Relaxed structures from a DFT study of NO adsorbed on hydroxylated α-Al2O3(0001), with 15.3 bridging OH per nm²

They can include metastable forms and reference structures, such as a clean host or a free molecule. Learned potentials proposed many of the starting structures, and made any amorphous part.

A slab (Al49H21NO85, net moment 1 μB), relaxed in r2SCAN+rVV10 with the first 35 atoms held:
156
Lattice="12.5758 0 0 -6.2879 10.891 0 0 0 24" pbc="T T F"
Al 0.001 0 5
Al 8.085 1.556 5
Al 3.594 3.112 5
Al -0.897 4.668 5
Al 7.187 6.224 5
Al 2.696 7.78 5
Al -1.796 9.335 5
O 11.002 0.59 5.137
O 1.299 1.069 5.137
O 3.871 1.453 5.137
O 6.511 2.146 5.137
O 9.383 2.625 5.137
O -0.621 3.009 5.137
O 2.019 3.702 5.137
O 4.892 4.181 5.137
O 7.464 4.565 5.137
O -2.472 5.258 5.137
O 0.401 5.737 5.137
O 2.972 6.121 5.137
O 5.612 6.814 5.137
O -4.091 7.293 5.137
O -1.519 7.677 5.137
O 1.121 8.369 5.137
O 3.994 8.848 5.137
O 6.565 9.233 5.137
O -3.37 9.925 5.137
O -0.498 10.404 5.137
O 2.074 10.789 5.137
Al 5.391 1.038 6.002
Al 0.899 2.594 6.002
Al 8.984 4.149 6.002
Al 4.492 5.705 6.002
Al 0.001 7.261 6.002
Al -4.49 8.817 6.002
Al 3.594 10.373 6.002
Al 2.696 0.519 6.281
Al 10.78 2.075 6.281
Al 6.289 3.631 6.281
Al 1.798 5.187 6.281
Al -2.695 6.743 6.28
Al 5.39 8.299 6.281
Al 0.899 9.854 6.281
O 4.276 0.066 7.281
O 6.789 0.559 7.278
O 9.598 0.933 7.279
O -0.216 1.622 7.281
O 2.298 2.115 7.278
O 5.107 2.489 7.279
O 7.869 3.177 7.281
O 10.382 3.671 7.278
O 0.615 4.045 7.279
O 3.377 4.733 7.281
O 5.891 5.227 7.278
O 8.7 5.601 7.279
O -1.114 6.289 7.28
O 1.399 6.782 7.279
O 4.208 7.156 7.279
O 6.97 7.845 7.28
O -3.092 8.339 7.278
O -0.283 8.712 7.279
O 2.479 9.401 7.281
O 4.992 9.895 7.278
O -4.775 10.268 7.279
Al -0.897 4.666 8.146
Al 0.001 -0.001 8.151
Al 8.086 1.554 8.152
Al 3.595 3.11 8.151
Al 7.187 6.222 8.152
Al 2.697 7.778 8.152
Al -1.796 9.335 8.152
Al 5.388 1.038 8.612
Al 0.898 2.593 8.611
Al 8.98 4.15 8.612
Al 4.49 5.706 8.612
Al -0.002 7.263 8.611
Al -4.494 8.819 8.611
Al 3.591 10.373 8.612
O 8.36 0.121 9.465
O 11.185 0.478 9.468
O 1.112 0.965 9.466
O 3.869 1.676 9.464
O 6.695 2.034 9.468
O 9.197 2.521 9.467
O -0.623 3.231 9.462
O 2.203 3.59 9.468
O 4.706 4.076 9.466
O 7.461 4.788 9.463
O -2.286 5.146 9.467
O 0.215 5.631 9.466
O 2.971 6.344 9.464
O 5.796 6.701 9.468
O 8.296 7.188 9.463
O -1.522 7.899 9.462
O 1.305 8.257 9.468
O 3.807 8.743 9.466
O 6.563 9.457 9.463
O -3.186 9.814 9.467
O -0.684 10.299 9.467
Al 2.696 0.517 10.388
Al 10.78 2.072 10.389
Al 6.29 3.63 10.388
Al 1.801 5.186 10.388
Al -2.701 6.744 10.38
Al 5.392 8.296 10.387
Al 0.9 9.853 10.389
Al 12.554 0.02 10.723
Al 8.062 1.576 10.724
Al 3.572 3.131 10.723
Al -0.914 4.678 10.712
Al 7.166 6.243 10.725
Al 2.674 7.8 10.723
Al -1.819 9.354 10.724
O 6.937 0.443 11.61
O 9.604 1.103 11.57
O -0.423 1.542 11.627
O 2.447 2 11.61
H 0.331 2.155 11.649
O 5.113 2.655 11.568
O 7.662 3.098 11.628
O -2.04 3.562 11.613
H 8.414 3.714 11.649
O 0.623 4.211 11.567
O 3.171 4.653 11.629
O 6.041 5.111 11.612
O 8.712 5.769 11.562
O -1.306 6.216 11.608
O 1.547 6.667 11.61
H -0.56 6.842 11.639
O 4.215 7.322 11.568
O 6.764 7.766 11.627
O -2.947 8.222 11.601
H 7.519 8.378 11.648
O -0.277 8.874 11.566
O 2.272 9.321 11.629
O 5.141 9.778 11.609
O -4.769 10.436 11.568
O -2.22 10.876 11.629
H 4.822 0.599 11.651
H 3.924 5.268 11.652
H 3.025 9.935 11.652
H 7.326 0.158 12.44
H 2.84 1.715 12.438
H -1.649 3.273 12.442
H 6.436 4.827 12.44
H 1.936 6.384 12.441
H 5.534 9.494 12.437
H 9.771 1.359 12.476
H 5.282 2.911 12.474
H 0.8 4.444 12.478
H 8.897 5.995 12.476
H 4.384 7.576 12.474
H -2.606 7.956 12.457
H -0.111 9.116 12.477
H -4.603 10.693 12.474
N -1.904 6.131 13.958
O -1.357 5.205 14.374

A slab (Al49H21NO85, net moment 1 μB), relaxed in r2SCAN+rVV10 with the first 35 atoms held:
156
Lattice="12.5758 0 0 -6.2879 10.891 0 0 0 24" pbc="T T F"
Al 0.001 0 5
Al 8.085 1.556 5
Al 3.594 3.112 5
Al -0.897 4.668 5
Al 7.187 6.224 5
Al 2.696 7.78 5
Al -1.796 9.335 5
O 11.002 0.59 5.137
O 1.299 1.069 5.137
O 3.871 1.453 5.137
O 6.511 2.146 5.137
O 9.383 2.625 5.137
O -0.621 3.009 5.137
O 2.019 3.702 5.137
O 4.892 4.181 5.137
O 7.464 4.565 5.137
O -2.472 5.258 5.137
O 0.401 5.737 5.137
O 2.972 6.121 5.137
O 5.612 6.814 5.137
O -4.091 7.293 5.137
O -1.519 7.677 5.137
O 1.121 8.369 5.137
O 3.994 8.848 5.137
O 6.565 9.233 5.137
O -3.37 9.925 5.137
O -0.498 10.404 5.137
O 2.074 10.789 5.137
Al 5.391 1.038 6.002
Al 0.899 2.594 6.002
Al 8.984 4.149 6.002
Al 4.492 5.705 6.002
Al 0.001 7.261 6.002
Al -4.49 8.817 6.002
Al 3.594 10.373 6.002
Al 2.696 0.519 6.281
Al 10.78 2.075 6.281
Al 6.289 3.631 6.281
Al 1.797 5.187 6.281
Al -2.694 6.743 6.281
Al 5.391 8.299 6.281
Al 0.898 9.854 6.28
O 4.275 0.066 7.28
O 6.789 0.559 7.278
O 9.598 0.933 7.279
O -0.216 1.621 7.281
O 2.297 2.115 7.278
O 5.106 2.489 7.279
O 7.869 3.177 7.281
O 10.382 3.671 7.278
O 0.615 4.045 7.279
O 3.377 4.733 7.281
O 5.891 5.227 7.278
O 8.7 5.601 7.279
O -1.114 6.289 7.281
O 1.399 6.782 7.278
O 4.208 7.156 7.279
O 6.97 7.845 7.281
O -3.092 8.338 7.278
O -0.283 8.712 7.279
O 2.479 9.401 7.28
O 4.992 9.894 7.279
O -4.775 10.268 7.279
Al 2.696 7.778 8.146
Al 8.085 1.555 8.152
Al 3.594 3.111 8.151
Al -0.897 4.666 8.152
Al 7.189 6.222 8.151
Al -1.796 9.334 8.152
Al -6.286 10.89 8.151
Al 5.386 1.04 8.611
Al 0.896 2.594 8.612
Al 8.981 4.149 8.612
Al 4.491 5.705 8.611
Al -0.003 7.262 8.612
Al -4.493 8.818 8.612
Al 3.591 10.374 8.611
O 8.359 0.12 9.462
O 11.186 0.477 9.468
O 1.112 0.964 9.466
O 3.868 1.677 9.463
O 6.695 2.034 9.467
O 9.197 2.519 9.467
O -0.622 3.233 9.465
O 2.202 3.59 9.468
O 4.705 4.076 9.466
O 7.462 4.788 9.464
O -2.288 5.145 9.468
O 0.215 5.633 9.467
O 2.97 6.343 9.463
O 5.797 6.702 9.468
O 8.299 7.188 9.467
O -1.521 7.9 9.463
O 1.307 8.258 9.467
O 3.809 8.743 9.466
O 6.564 9.456 9.464
O -3.187 9.812 9.468
O -0.687 10.3 9.463
Al 2.697 0.517 10.387
Al 10.781 2.073 10.389
Al 6.289 3.629 10.387
Al 1.797 5.184 10.389
Al -2.693 6.742 10.388
Al 5.394 8.297 10.388
Al 0.892 9.856 10.379
Al 12.555 0.021 10.723
Al 8.062 1.575 10.724
Al 3.571 3.132 10.723
Al -0.921 4.688 10.724
Al 7.165 6.243 10.723
Al 2.68 7.791 10.712
Al -1.817 9.355 10.726
O 6.934 0.443 11.601
H 4.824 0.599 11.648
O 9.604 1.095 11.567
O -0.423 1.542 11.629
O 2.446 1.999 11.609
O 5.112 2.656 11.568
O 7.661 3.096 11.629
O -2.046 3.554 11.61
O 0.621 4.215 11.57
O 3.17 4.654 11.628
O 6.04 5.111 11.61
H 3.924 5.267 11.649
O 8.706 5.767 11.568
O -1.321 6.21 11.628
O 1.553 6.674 11.614
H -0.569 6.826 11.649
O 4.216 7.323 11.567
O 6.764 7.765 11.629
O -2.941 8.223 11.612
O -0.271 8.881 11.562
O 2.288 9.329 11.607
O 5.141 9.779 11.61
H 3.033 9.956 11.638
O -4.768 10.434 11.568
O -2.219 10.877 11.627
H 0.331 2.156 11.651
H 8.415 3.711 11.651
H 7.517 8.38 11.652
H 2.84 1.715 12.437
H -1.656 3.27 12.439
H 6.433 4.827 12.438
H 1.943 6.386 12.443
H -2.547 7.939 12.44
H 5.531 9.495 12.44
H 7.277 0.177 12.457
H 9.769 1.337 12.477
H 5.279 2.914 12.474
H 0.788 4.473 12.476
H 8.874 6.024 12.474
H 4.392 7.556 12.478
H -0.085 9.108 12.475
H -4.599 10.689 12.474
N 1.692 9.25 13.954
O 2.23 8.317 14.368

A slab (Al49H21NO85, net moment 1 μB), relaxed in r2SCAN+rVV10 with the first 35 atoms held:
156
Lattice="12.5758 0 0 -6.2879 10.891 0 0 0 24" pbc="T T F"
Al 0.001 0 5
Al 8.085 1.556 5
Al 3.594 3.112 5
Al -0.897 4.668 5
Al 7.187 6.224 5
Al 2.696 7.78 5
Al -1.796 9.335 5
O 11.002 0.59 5.137
O 1.299 1.069 5.137
O 3.871 1.453 5.137
O 6.511 2.146 5.137
O 9.383 2.625 5.137
O -0.621 3.009 5.137
O 2.019 3.702 5.137
O 4.892 4.181 5.137
O 7.464 4.565 5.137
O -2.472 5.258 5.137
O 0.401 5.737 5.137
O 2.972 6.121 5.137
O 5.612 6.814 5.137
O -4.091 7.293 5.137
O -1.519 7.677 5.137
O 1.121 8.369 5.137
O 3.994 8.848 5.137
O 6.565 9.233 5.137
O -3.37 9.925 5.137
O -0.498 10.404 5.137
O 2.074 10.789 5.137
Al 5.391 1.038 6.002
Al 0.899 2.594 6.002
Al 8.984 4.149 6.002
Al 4.492 5.705 6.002
Al 0.001 7.261 6.002
Al -4.49 8.817 6.002
Al 3.594 10.373 6.002
Al 2.696 0.519 6.281
Al 10.78 2.075 6.281
Al 6.289 3.631 6.281
Al 1.797 5.187 6.281
Al -2.694 6.743 6.281
Al 5.39 8.299 6.281
Al 0.899 9.854 6.281
O 4.275 0.066 7.281
O 6.789 0.559 7.278
O 9.598 0.933 7.279
O -0.216 1.621 7.281
O 2.297 2.115 7.278
O 5.107 2.489 7.279
O 7.869 3.177 7.281
O 10.382 3.671 7.278
O 0.615 4.045 7.279
O 3.377 4.733 7.281
O 5.891 5.226 7.277
O 8.7 5.601 7.279
O -1.115 6.289 7.281
O 1.399 6.783 7.278
O 4.208 7.156 7.279
O 6.97 7.845 7.281
O -3.092 8.339 7.278
O -0.283 8.712 7.279
O 2.479 9.401 7.28
O 4.992 9.894 7.278
O -4.774 10.268 7.279
Al 7.187 6.222 8.15
Al 0.001 -0.001 8.151
Al 8.086 1.555 8.151
Al 3.595 3.11 8.151
Al -0.897 4.666 8.151
Al 2.696 7.778 8.151
Al -1.795 9.334 8.151
Al 5.387 1.039 8.612
Al 0.896 2.594 8.612
Al 8.981 4.15 8.611
Al 4.489 5.706 8.611
Al -0.002 7.262 8.612
Al -4.494 8.818 8.611
Al 3.591 10.374 8.611
O 8.36 0.121 9.463
O 11.186 0.478 9.468
O 1.112 0.965 9.466
O 3.868 1.677 9.463
O 6.694 2.034 9.468
O 9.197 2.521 9.466
O -0.623 3.233 9.463
O 2.203 3.59 9.468
O 4.705 4.077 9.466
O 7.462 4.789 9.463
O -2.289 5.145 9.468
O 0.214 5.632 9.466
O 2.97 6.345 9.464
O 5.796 6.701 9.466
O 8.3 7.189 9.467
O -1.521 7.9 9.465
O 1.304 8.257 9.468
O 3.806 8.744 9.466
O 6.563 9.456 9.463
O -3.187 9.811 9.47
O -0.684 10.3 9.465
Al 2.697 0.518 10.386
Al 10.781 2.073 10.387
Al 6.289 3.63 10.387
Al 1.798 5.185 10.387
Al -2.693 6.74 10.385
Al 5.389 8.297 10.384
Al 0.9 9.853 10.387
Al 12.554 0.021 10.723
Al 8.063 1.577 10.722
Al 3.571 3.132 10.723
Al -0.92 4.687 10.722
Al 7.165 6.242 10.72
Al 2.672 7.8 10.723
Al -1.817 9.358 10.723
O 6.938 0.444 11.61
H 4.821 0.604 11.648
O 9.604 1.099 11.567
O -0.423 1.542 11.628
O 2.446 1.999 11.61
H 0.331 2.156 11.65
O 5.113 2.656 11.567
O 7.662 3.098 11.628
O -2.045 3.555 11.61
H 8.415 3.712 11.65
O 0.621 4.211 11.567
O 3.17 4.654 11.628
O 6.041 5.113 11.61
O 8.706 5.77 11.568
O -1.319 6.21 11.627
O 1.548 6.667 11.609
H -0.563 6.821 11.647
O 4.215 7.323 11.568
O 6.765 7.768 11.619
O -2.934 8.221 11.624
H 7.512 8.39 11.619
O -0.277 8.88 11.569
O 2.273 9.321 11.628
O 5.142 9.778 11.61
H 3.026 9.936 11.649
O -4.768 10.435 11.568
O -2.219 10.879 11.624
H 3.923 5.269 11.65
H 7.332 0.159 12.437
H 2.838 1.711 12.438
H -1.651 3.27 12.437
H 6.436 4.828 12.437
H 1.941 6.382 12.438
H -2.5 7.922 12.428
H 5.533 9.497 12.441
H 9.773 1.355 12.473
H 5.281 2.91 12.474
H 0.79 4.465 12.473
H 8.874 6.029 12.474
H 4.382 7.583 12.473
H -0.114 9.141 12.475
H -4.591 10.695 12.473
N -4.005 9.064 14.193
O 7.601 8.475 14.368
